Relaxed structures: P-3m1 PtS2(0001) on P-31m SrSb2O6(11-20)

9 cells of PtS2(0001) on 2 of SrSb2O6(11-20), with [2-1-10] along [1-101]; the film is strained by +0.2% and −0.9% in the plane and +0.5% along its normal. The learned potential PET-MAD placed the film on the substrate, for up to three pairs of terminations. DFT then relaxed up to 6 Å on each side of the interface, with the rest of the substrate held and the rest of the film rigid, and the same atoms of each slab alone.

The strained slab of P-3m1 PtS2(0001) alone (45 Pt and 90 S atoms), relaxed in r2SCAN+rVV10:
135
Lattice="5.3474 9.1558 0 -5.3474 9.1558 0 0 0 36" pbc="T T F"
S -0.671 3.131 6.543
S -2.454 6.183 6.544
S 1.111 6.183 6.543
S -4.237 9.235 6.543
S -0.671 9.234 6.543
S 2.893 9.235 6.543
S -2.454 12.286 6.543
S 1.11 12.286 6.543
S -0.673 15.338 6.542
Pt 1.111 2.12 7.786
Pt -0.671 5.172 7.785
Pt 2.893 5.171 7.785
Pt -2.455 8.224 7.786
Pt 1.111 8.224 7.786
Pt 4.675 8.225 7.785
Pt -0.672 11.275 7.786
Pt 2.893 11.276 7.786
Pt 1.11 14.328 7.786
S 1.109 4.165 9.006
S -0.674 7.216 9.007
S 2.892 7.215 9.006
S -2.456 10.268 9.006
S 1.11 10.268 9.006
S 4.675 10.269 9.006
S -0.673 13.319 9.007
S 2.892 13.321 9.006
S 1.109 16.372 9.005
S -0.672 3.169 11.646
S -2.454 6.221 11.646
S 1.11 6.221 11.646
S -4.237 9.273 11.646
S -0.672 9.273 11.646
S 2.893 9.273 11.646
S -2.455 12.325 11.646
S 1.11 12.325 11.646
S -0.672 15.377 11.646
Pt 1.11 2.16 12.878
Pt -0.673 5.212 12.878
Pt 2.892 5.212 12.878
Pt -2.455 8.264 12.878
Pt 1.11 8.264 12.878
Pt 4.675 8.264 12.878
Pt -0.673 11.316 12.878
Pt 2.892 11.316 12.878
Pt 1.11 14.368 12.878
S -0.672 1.15 14.11
S -2.455 4.202 14.11
S 1.11 4.202 14.11
S -4.237 7.254 14.11
S -0.672 7.254 14.11
S 2.893 7.254 14.11
S -2.455 10.306 14.11
S 1.11 10.306 14.11
S -0.672 13.358 14.11
S -0.672 3.169 16.768
S -2.454 6.221 16.768
S 1.11 6.221 16.768
S -4.237 9.273 16.768
S -0.672 9.273 16.768
S 2.893 9.273 16.768
S -2.455 12.325 16.768
S 1.11 12.325 16.768
S -0.672 15.377 16.768
Pt 1.11 2.16 18
Pt -0.673 5.212 18
Pt 2.892 5.212 18
Pt -2.455 8.264 18
Pt 1.11 8.264 18
Pt 4.675 8.264 18
Pt -0.673 11.316 18
Pt 2.892 11.316 18
Pt 1.11 14.368 18
S -0.672 1.15 19.231
S -2.455 4.202 19.231
S 1.11 4.202 19.231
S -4.237 7.254 19.231
S -0.672 7.254 19.231
S 2.893 7.254 19.231
S -2.455 10.306 19.231
S 1.11 10.306 19.231
S -0.672 13.358 19.231
S -0.672 3.169 21.889
S -2.454 6.221 21.889
S 1.11 6.221 21.889
S -4.237 9.273 21.889
S -0.672 9.273 21.889
S 2.893 9.273 21.889
S -2.455 12.325 21.889
S 1.11 12.325 21.889
S -0.672 15.377 21.889
Pt 1.11 2.16 23.121
Pt -0.673 5.212 23.121
Pt 2.892 5.212 23.121
Pt -2.455 8.264 23.121
Pt 1.11 8.264 23.121
Pt 4.675 8.264 23.121
Pt -0.673 11.316 23.121
Pt 2.892 11.316 23.121
Pt 1.11 14.368 23.121
S -0.672 1.15 24.352
S -2.455 4.202 24.352
S 1.11 4.202 24.352
S -4.237 7.254 24.352
S -0.672 7.254 24.352
S 2.893 7.254 24.352
S -2.455 10.306 24.352
S 1.11 10.306 24.352
S -0.672 13.358 24.352
S -0.675 3.192 26.993
S -2.458 6.244 26.993
S 1.107 6.244 26.993
S -4.24 9.296 26.993
S -0.676 9.296 26.993
S 2.89 9.296 26.993
S -2.458 12.348 26.993
S 1.107 12.348 26.993
S -0.676 15.399 26.993
Pt 1.106 2.181 28.214
Pt -0.676 5.233 28.214
Pt 2.889 5.233 28.214
Pt -2.459 8.285 28.214
Pt 1.106 8.285 28.214
Pt 4.671 8.285 28.214
Pt -0.676 11.337 28.214
Pt 2.889 11.337 28.214
Pt 1.106 14.389 28.214
S -0.676 1.172 29.458
S -2.458 4.224 29.458
S 1.106 4.224 29.458
S -4.241 7.276 29.458
S -0.676 7.276 29.458
S 2.889 7.276 29.458
S -2.458 10.328 29.458
S 1.106 10.328 29.458
S -0.676 13.38 29.458
